Relaxed structures: amorphous As35Ag10Se55

A learned potential made each cell by melting and quenching, and DFT then relaxed it at 0 K.

A cell of the glass, with its volume free (Ag10As34Se54), relaxed in r2SCAN+rVV10:
98
Lattice="13.7453 0 0 0 13.7453 0 0 0 13.7453" pbc="T T T"
Se 1.567 3.702 0.042
As 8.965 1.603 0.397
Se 7.03 10.652 0.541
Se 2.381 6.955 0.635
Se 4.347 1.32 0.686
Se 12.649 9.457 0.747
As 4.913 9.559 0.667
As 3.524 4.836 0.863
Ag 1.701 1.087 1.118
As 12.159 3.559 1.34
Ag 7.016 5.01 1.363
Se 13.121 0.055 1.564
Se 3.671 11.561 1.596
Se 9.92 2.928 2.147
As 9.771 6.344 2.142
Se 12.131 5.809 2.284
Ag 1.203 12.016 2.401
Ag 7.509 12.455 2.386
As 5.924 0.927 2.495
Se 6.436 7.078 2.815
Se 10.155 8.582 3.071
Ag 7.596 9.537 3.119
Se 6.254 3.211 3.159
Se 9.753 13.068 3.497
As 2.551 1.979 3.709
Se 13.534 3.025 3.682
As 12.906 0.712 3.894
Se 3.48 8.9 4.035
Se 12.239 11.364 4.078
Se 0.583 10.149 4.331
Se 1.52 5.541 4.419
Se 4.533 0.594 4.462
Se 6.24 11.37 4.522
Se 1.388 0.114 4.696
As 6.407 6.182 5.024
Se 8.81 5.688 5.147
Se 11.217 8.137 5.165
As 3.562 6.466 5.271
As 8.76 0.294 5.365
As 1.866 3.478 5.646
Se 11.067 3.492 5.55
Ag 5.862 2.657 5.658
As 10.88 10.383 5.871
As 4.429 9.52 6.095
Se 6.614 8.201 6.332
Se 7.544 12.066 6.349
As 0.499 11.402 6.493
Se 3.965 4.273 6.659
As 8.997 3.953 6.766
As 12.129 1.832 6.897
Se 10.473 0.088 7.157
Se 3.061 7.738 7.285
Se 12.572 9.984 7.546
As 4.994 13.429 7.587
Se 2.75 0.836 7.931
Se 6.231 1.636 8.007
Se 2.276 10.97 8.004
Se 10.335 5.22 8.384
Ag 5.291 6.829 8.412
Se 0.18 4.519 8.595
Se 6.035 10.407 8.989
As 11.986 3.077 9.124
Se 6.647 4.799 9.203
Se 9.568 11.328 9.167
As 3.554 2.736 9.272
Ag 1.207 13.064 9.282
Se 8.731 7.861 9.896
As 4.92 12.342 9.886
Se 13.562 1.364 10.231
As 8.659 5.478 10.21
Se 9.55 1.787 10.426
As 1.314 3.311 10.359
Se 13.249 11.493 10.441
As 11.024 12.827 10.387
As 5.29 8.666 10.563
Ag 6.978 2.359 10.683
Se 2.988 5.82 10.971
Se 12.133 8.262 11.078
Se 6.803 13.221 11.124
As 8.208 11.222 11.155
Se 4.382 1.872 11.311
Se 0.718 8.522 11.325
As 7.394 8.534 11.838
Se 3.964 9.988 12.123
Se 2.102 13.425 12.219
As 4.719 4.824 12.285
As 10.835 1.759 12.431
Se 10.051 12.084 12.5
Se 11.493 4.079 12.599
As 1.119 5.899 12.63
As 0.072 12.104 12.726
Ag 9.077 5.154 12.856
Se 6.114 6.781 13.102
Se 7.391 3.207 13.255
As 4.25 12.832 13.335
As 12.126 7.381 13.359
As 0.997 9.863 13.391
Se 9.734 7.592 13.69

A cell of the glass, with its volume free (Ag10As36Se56), relaxed in r2SCAN+rVV10:
102
Lattice="13.94 0 0 0 13.94 0 0 0 13.94" pbc="T T T"
Se 10.846 1.078 0.404
Se 13.355 6.872 0.373
Se 6.88 2.878 1.017
Se 7.033 7.101 0.986
As 1.686 7.188 1.288
Se 9.584 5.069 1.486
Se 3.286 12.223 1.627
As 8.595 9.777 1.68
Se 6.296 10.397 1.94
As 5.126 8.214 2.002
As 2.417 10.036 2.034
Se 9.199 12.185 1.958
As 5.625 1.058 2.074
Se 2.395 5.147 2.1
Se 13.791 10.274 2.122
Ag 12.555 7.879 2.547
Se 12.69 3.723 2.6
Se 1.993 1.408 2.741
As 10.872 2.021 2.652
As 7.531 5.661 2.914
As 11.26 5.646 3.074
Se 12.216 0.068 3.173
As 3.98 2.615 3.24
Se 7.43 1.029 3.658
As 7.959 12.648 3.981
As 1.804 13.293 3.993
Se 5.309 7.283 4.179
Se 8.702 7.314 4.22
Ag 2.872 6.509 4.447
As 4.227 12.89 4.515
Se 4.522 10.479 4.628
Se 12.233 8.349 5.001
As 10.864 10.279 5.025
Se 8.719 3.762 5.094
As 10.05 5.663 5.35
Se 0.519 5.943 5.405
Se 2.405 9.735 5.373
Se 4.251 2.709 5.626
As 11.824 13.916 5.58
As 0.543 3.376 5.726
Se 12.043 3.148 5.819
Se 9.44 13.445 5.81
Se 1.069 0.408 6.121
Se 12.628 11.615 6.081
Se 9.611 9.295 6.843
Se 4.218 12.962 6.911
As 3.133 1.155 7.145
Se 3.72 6.77 7.432
As 8.089 11.06 7.514
Ag 8.7 2.925 7.613
As 2.965 9.092 7.617
Se 0.532 8.886 7.741
As 0.606 6.404 7.793
Se 7.159 0.858 7.858
Se 1.089 3.445 8.043
Se 6.17 9.579 8.016
As 11.314 2.853 8.135
Se 12.084 6.306 8.235
Ag 11.605 11.654 8.598
Se 12.004 0.665 8.674
Se 7.853 5.282 8.729
Ag 9.454 0.309 8.895
As 11.947 8.548 9.202
As 1.623 12.8 9.316
Se 4.734 3.325 9.397
As 5.398 1.007 9.462
Se 9.14 11.647 9.57
Ag 13.071 3.968 9.689
Se 4.31 6.939 9.721
As 6.492 8.098 9.883
As 6.932 3.803 10.296
Se 3.037 11.144 10.359
As 5.45 11.633 10.384
Se 13.585 11.731 10.401
Ag 9.776 5.489 10.465
Se 9.876 8.144 10.451
Se 2.118 0.611 10.926
Se 1.331 4.757 10.976
Se 13.295 8.053 11.168
As 13.824 1.519 11.258
Se 8.836 0.692 11.626
Se 5.737 9.662 11.682
As 6.416 1.239 11.757
Se 11.208 3.824 11.753
As 12.602 13.343 11.937
Se 6.641 5.358 12.137
As 11.299 7.926 12.47
Se 5.581 12.994 12.508
Se 3.906 2.6 13.017
As 9.525 2.624 13.044
As 1.852 4.034 13.095
Se 2.745 7.599 13.087
Se 8.724 10.064 13.214
Ag 2.709 13.244 13.199
Se 11.139 10.263 13.253
Ag 8.172 12.681 13.394
As 2.575 9.966 13.518
Se 0.363 2.148 13.558
As 0.008 10.365 13.637
Se 0.039 12.787 13.845
As 5.243 4.37 13.929
Ag 12.68 4.391 13.854

A cell of the glass, with its volume free (Ag10As34Se54), relaxed in r2SCAN+rVV10:
98
Lattice="13.7689 0 0 0 13.7689 0 0 0 13.7689" pbc="T T T"
Se 1.85 4.294 0.118
Se 12.156 6.222 0.135
As 10.9 8.288 0.173
Se 12.968 9.72 0.425
As 1.995 11.461 0.432
Se 10.633 0.163 0.533
Ag 4.433 1.404 0.542
As 10.279 4.729 0.522
As 5.15 9.864 0.451
Se 8.47 6.363 0.754
Se 12.724 2.676 0.949
Ag 1.447 1.704 0.977
Se 4.29 12.101 0.997
As 4.663 6.672 1.128
Se 7.313 9.953 1.587
Se 6.697 1.523 1.961
Se 3.682 8.724 1.99
As 3.046 4.988 2.175
As 7.099 12.952 2.644
Ag 0.048 8.67 2.651
Se 10.452 4.751 2.99
Se 1.248 6.299 3.011
Se 3.023 1.335 3.051
As 9.772 2.303 3.078
As 12.852 3.594 3.068
As 7.162 8.343 3.377
Se 9.517 8.1 3.619
Se 9.375 13.124 3.578
As 6.82 4.7 3.732
Se 1.437 11.135 3.682
Ag 3.626 12.508 3.721
Se 13.465 12.697 3.836
As 10.959 10.121 4.066
As 6.14 2.335 4.194
As 1.21 2.174 4.272
Se 4.943 5.982 4.422
Se 11.692 1.881 4.459
Se 5.936 12.876 4.714
Se 12.517 8.555 4.935
As 8.439 2.232 5.195
Ag 1.708 6.051 5.533
As 6.808 9.706 5.525
Ag 1.233 9.439 5.596
Se 4.33 9.744 5.729
As 0.295 0.248 5.788
Se 8.134 4.558 5.77
Se 12.671 5.373 5.947
As 8.73 12.724 5.949
Se 1.832 3.418 6.221
As 9.686 10.404 6.173
Se 2.463 13.152 6.352
Ag 4.339 5.46 6.853
As 10.715 6.442 6.945
Se 7.13 7.718 6.882
Se 4.309 2.646 6.956
Se 10.619 13.708 7.138
Se 13.444 11.351 7.287
As 4.195 8.062 7.412
Se 1.83 7.811 7.476
As 12.624 3.685 7.697
Se 6.685 2.238 7.838
As 11.085 11.487 7.967
As 3.012 0.932 8.189
Se 11.781 8.104 8.399
Se 10.463 4.555 8.456
Se 7.393 11.097 8.49
Se 4.676 13.008 8.641
As 8.187 8.913 8.775
Se 0.319 4.93 9.154
As 6.687 0.35 9.308
Se 4.705 5.459 9.407
Se 0.384 12.043 9.418
Ag 6.969 4.107 9.648
Se 13.414 0.515 9.679
Ag 9.204 12.049 10.024
As 4.619 7.728 10.105
As 11.984 6.995 10.539
Se 9.789 1.211 10.592
Se 6.861 8.238 10.731
Se 0.238 8.347 10.703
Ag 1.778 2.147 11.14
Se 13.551 3.677 11.069
Se 6.212 1.622 11.296
Se 8.766 4.612 11.394
Se 11.427 11.872 11.546
Se 10.383 8.579 11.612
As 11.817 0.507 11.756
Se 3.427 0.459 12.09
As 3.7 4.348 12.335
Se 2.465 10.107 12.267
As 8.344 1.14 12.574
As 7.18 5.783 12.564
Se 3.686 6.789 12.59
Se 7.791 12.532 12.577
As 0.907 8.356 12.997
Se 1.31 13.459 13.027
As 9.96 11.822 13.525
Se 5.621 3.96 13.751

A cell of the glass, with its volume free (Ag10As36Se56), relaxed in r2SCAN+rVV10:
102
Lattice="13.9695 0 0 0 13.9695 0 0 0 13.9695" pbc="T T T"
As 1.906 3.474 0.036
Se 3.921 0.984 0.477
Se 7.332 3.802 0.8
Se 9.944 7.439 0.755
Se 6.283 9.121 0.907
Se 12.353 3.529 1.016
As 3.905 9.363 1.116
As 7.621 1.369 1.2
Se 13.641 8.762 1.193
As 5.059 13.002 1.437
Se 11.779 13.07 1.455
Ag 9.905 4.091 1.567
As 0.247 12.747 1.589
Se 3.529 7.364 2.424
As 8.405 7.326 2.581
Se 3.688 11.362 2.631
Ag 11.064 10.783 2.692
Se 7.989 12.414 2.684
Se 1.162 0.579 2.943
Se 9.019 1.672 3.135
As 0.639 9.025 3.406
Se 5.085 0.5 3.494
Se 13.765 5.246 3.579
As 12.656 7.414 3.745
As 6.872 10.486 3.699
Se 9.817 5.745 3.75
Se 9.136 9.329 3.794
Ag 10.591 13.538 3.763
Se 6.402 3.944 4.058
As 5.33 7.272 4.152
Se 13.399 10.946 4.198
As 7.194 13.87 4.477
As 4.318 4.973 4.671
As 1.394 13.428 5.071
Se 4.01 8.969 5.198
As 8.149 5.044 5.352
Se 13.116 0.317 5.468
Se 11.443 3.655 5.602
As 0.752 4.67 5.669
Se 6.584 11.645 5.77
Se 1.805 6.824 5.873
Se 12.179 7.545 6.047
Ag 10.798 9.696 5.996
Se 10.214 12.272 6.064
Se 2.217 1.374 6.45
Se 7.323 6.884 6.48
Ag 13.758 9.829 6.461
As 4.564 1.878 6.714
As 9.385 3.159 6.685
Se 4.265 4.32 7.032
As 12.767 4.744 7.307
As 4.942 9.624 7.288
As 12.125 13.06 7.298
Se 3.099 11.175 7.376
Se 7.508 0.326 7.5
Ag 8.475 12.013 8.11
Se 10.914 0.945 8.301
As 1.932 6.886 8.273
Se 0.131 3.008 8.398
Ag 6.36 5.304 8.471
As 10.389 6.392 8.544
Se 9.837 9.842 8.639
Se 4.1 7.727 8.738
Se 0.532 8.906 8.712
Se 9.162 4.282 8.807
Se 7.061 1.697 9.344
As 4.664 2.008 9.26
As 8.495 7.986 9.371
As 12.877 1.381 9.644
As 2.368 10.289 9.575
Se 3.988 13.695 9.66
Se 6.69 11.318 9.915
As 12.682 11.081 10.26
Se 0.896 12.12 10.284
Se 11.726 6.59 10.527
Ag 9.13 11.75 10.878
Se 6.176 5.513 11.102
Se 11.606 2.709 11.24
As 13.071 4.591 11.195
Se 11.442 12.844 11.235
As 5.797 13.17 11.183
As 3.856 5.537 11.696
Se 9.112 8.486 11.664
Se 1.839 2.437 11.755
Se 1.703 8.434 11.92
Se 9.419 4.876 12.02
As 7.651 3.264 12.396
Se 3.961 7.898 12.381
Se 12.697 9.689 12.358
As 2.463 0.247 12.65
As 6.65 10.146 12.645
Se 4.578 11.622 12.651
Se 8.933 1.156 13.119
As 8.215 6.724 13.076
As 12.627 5.394 13.547
As 0.823 10.094 13.488
Se 8.277 11.713 13.49
Se 0.226 0.205 13.626
Ag 10.902 11.297 13.611
Ag 11.495 1.38 13.785
Se 4.136 4.374 13.781
Se 1.054 5.686 13.756

A cell of the glass, with its volume free (Ag10As34Se54), relaxed in r2SCAN+rVV10:
98
Lattice="13.8682 0 0 0 13.8682 0 0 0 13.8682" pbc="T T T"
Se 7.623 8.883 0.002
Ag 13.254 10.184 0.105
Se 10.709 11.265 0.227
Se 11.2 3.016 0.338
As 11.168 13.669 0.689
Ag 6.547 11.062 0.779
Se 4.736 7.194 0.885
Se 7.448 1.009 1.126
Se 10.442 8.074 1.084
Se 13.561 13.681 1.101
As 3.273 13.289 1.237
Se 1.796 5.229 1.414
Ag 3.369 3.081 1.537
Se 12.792 8.067 1.549
As 6.497 5.731 1.702
Se 8.431 3.089 1.928
Se 2.126 11.255 2.077
Se 5.387 12.715 2.305
As 2.946 7.267 2.438
As 10.377 10.998 2.609
Se 2.735 0.975 2.883
Se 7.996 10.749 2.929
Se 13.722 2.722 2.964
Se 10.679 13.401 3.038
As 9.897 6.646 3.054
Se 5.215 4.316 3.157
As 0.446 5.008 3.418
Se 7.547 7.139 3.379
Ag 12.662 9.64 3.61
Se 4.644 9.23 4.037
As 3.632 11.328 3.954
As 11.723 2.706 4.324
As 4.004 6.029 4.361
Se 10.529 8.039 4.879
Se 0.753 8.158 4.971
Se 2.223 4.599 5.057
Se 13.391 11.699 5.122
As 1.572 10.341 5.406
Se 12.258 4.729 5.547
As 8.473 10.328 5.554
Se 6.581 11.814 5.924
Se 12.293 1.186 6.15
Se 10.027 12.074 6.248
Se 8.991 4.259 6.519
Ag 12.768 7.492 6.609
Ag 8.89 6.764 6.694
Ag 4.228 9.018 6.654
As 0.63 1.982 6.874
As 11.936 10.787 6.85
Se 7.542 1.306 7.05
Se 4.239 0.471 7.234
Se 5.345 6.804 7.42
Se 2.315 10.523 7.616
As 11.619 3.781 7.703
Se 8.119 8.969 7.765
Se 0.804 13.596 7.79
Se 3.66 3.812 8.087
As 7.624 3.375 8.262
Se 1.759 7.004 8.295
Se 6.585 11.751 8.285
Se 11.536 6.138 8.507
As 6.176 0.203 8.672
Se 0.039 3.409 8.706
As 2.912 13.251 8.888
As 10.215 8.974 9.021
As 3.835 6.018 9.065
As 12.443 11.799 9.147
Ag 7.277 6.47 9.161
As 11.996 0.396 9.432
Se 9.598 0.46 9.814
As 4.66 2.664 9.918
As 9.443 2.858 10.049
As 1.675 8.762 10.017
Se 10.264 11.145 10.048
As 13.341 6.145 10.169
Se 13.182 8.536 10.49
Se 2.835 1.237 10.61
Se 5.764 8.77 10.662
Se 9.195 7.715 10.855
As 4.351 10.666 11.136
Se 6.689 5.18 11.46
As 7.828 9.58 11.657
As 4.469 4.304 11.798
Se 12.34 13.802 11.82
As 7.838 2.821 12.016
Se 2.484 7.533 12.044
As 12.336 3.268 12.088
Se 12.129 5.701 12.254
Se 1.137 11.027 12.318
Se 5.808 12.104 12.347
Ag 4.286 0.331 12.641
As 0.631 0.429 12.815
Se 0.684 2.914 12.894
Se 8.517 0.544 13.025
As 2.983 9.737 13.054
Se 5.157 2.72 13.479
Ag 0.375 6.821 13.502
As 9.145 4.142 13.763

A cell of the glass, with its volume free (Ag10As36Se56), relaxed in r2SCAN+rVV10:
102
Lattice="13.9612 0 0 0 13.9612 0 0 0 13.9612" pbc="T T T"
As 7.311 10.16 0.339
Se 13.09 8.896 0.445
Se 7.62 1.759 0.765
Se 5.071 6.246 1.146
Se 1.782 11.071 1.094
As 11.378 6.504 1.53
Ag 4.363 8.824 1.598
Se 10.158 13.501 1.55
Se 0.586 0.436 1.686
Ag 9.731 3.045 1.678
Se 13.049 4.752 1.85
As 12.726 10.746 1.929
Se 2.216 3.447 2.076
Se 4.136 13.89 2.052
Se 10.403 9.931 2.322
Se 4.351 2.228 2.39
Se 9.432 5.606 2.525
As 3.865 5.532 2.942
Se 2.185 7.302 3.035
Se 7.247 12.003 2.957
Ag 7.188 2.842 3.056
Se 11.513 2.054 3.437
Se 6.371 8.407 3.437
As 9.654 12.072 3.418
Ag 8.948 8.013 3.509
Se 0.558 10.364 3.734
Se 4.052 10.904 4.02
As 12.765 4.053 4.117
Se 8.367 0.643 4.524
As 4.197 13.291 4.451
Se 12.024 7.421 4.562
As 6.351 10.481 4.627
Se 1.894 13.712 4.964
As 10.845 5.342 5.104
Se 6.734 4.215 5.171
As 1.523 6.356 5.167
Ag 5.56 6.568 5.157
As 10.013 2.108 5.365
As 5.27 2.461 5.929
As 0.009 9.918 5.992
Se 12.127 11.378 6.123
Se 3.084 3.445 6.211
As 8.895 8.452 6.182
As 13.586 7.464 6.372
Se 3.349 7.218 6.528
Ag 7.324 13.421 6.536
Se 8.583 10.817 6.729
Se 10.706 0.288 6.928
Se 0.125 1.768 7.015
As 2.206 0.409 7.261
Se 12.079 4.96 7.297
Se 7.209 7.238 7.424
As 2.078 10.653 7.382
Se 4.941 12.63 7.357
Se 10.659 8.384 7.866
As 3.523 5.196 7.974
As 10.675 10.782 8.046
Ag 8.659 1.571 8.172
Se 6.117 2.39 8.226
As 10.453 3.566 8.39
As 12.598 0.573 8.452
Se 1.133 12.486 8.49
As 5.7 8.799 8.599
Se 1.284 5.392 8.813
As 5.492 0.069 9.18
As 1.739 9.082 9.373
Se 7.762 13.348 9.431
Ag 0.749 3.006 9.607
Se 11.971 2.444 9.891
Se 9.515 5.159 9.906
Se 4.845 7.049 9.947
Se 13.432 9.785 10.09
Se 7.12 9.973 10.203
As 12.102 7.739 10.393
Se 3.143 10.619 10.646
Se 2.303 1.246 10.657
As 3.954 2.899 10.729
Ag 2.002 6.569 11.005
As 8.365 8.088 11.036
As 8.83 3.462 11.498
Ag 8.073 0.894 11.612
Se 10.51 9.17 11.572
Se 10.594 0.039 12.021
As 4.463 9.049 12.019
Se 5.449 1.527 12.188
Se 13.064 6.404 12.224
Se 7.123 4.854 12.305
Se 3.186 4.423 12.542
Se 13.674 13.11 12.585
Se 8.138 11.775 12.732
Se 13.879 2.988 12.947
Se 10.666 3.662 13.135
As 10.803 6.051 13.089
Se 2.443 8.009 13.146
As 0.915 9.939 13.103
Se 7.571 7.957 13.291
As 10.405 12.131 13.467
As 2.125 2.551 13.661
As 5.989 3.268 13.806
As 12.814 0.964 13.924
Se 4.983 10.756 13.859
As 1.784 13.256 13.93
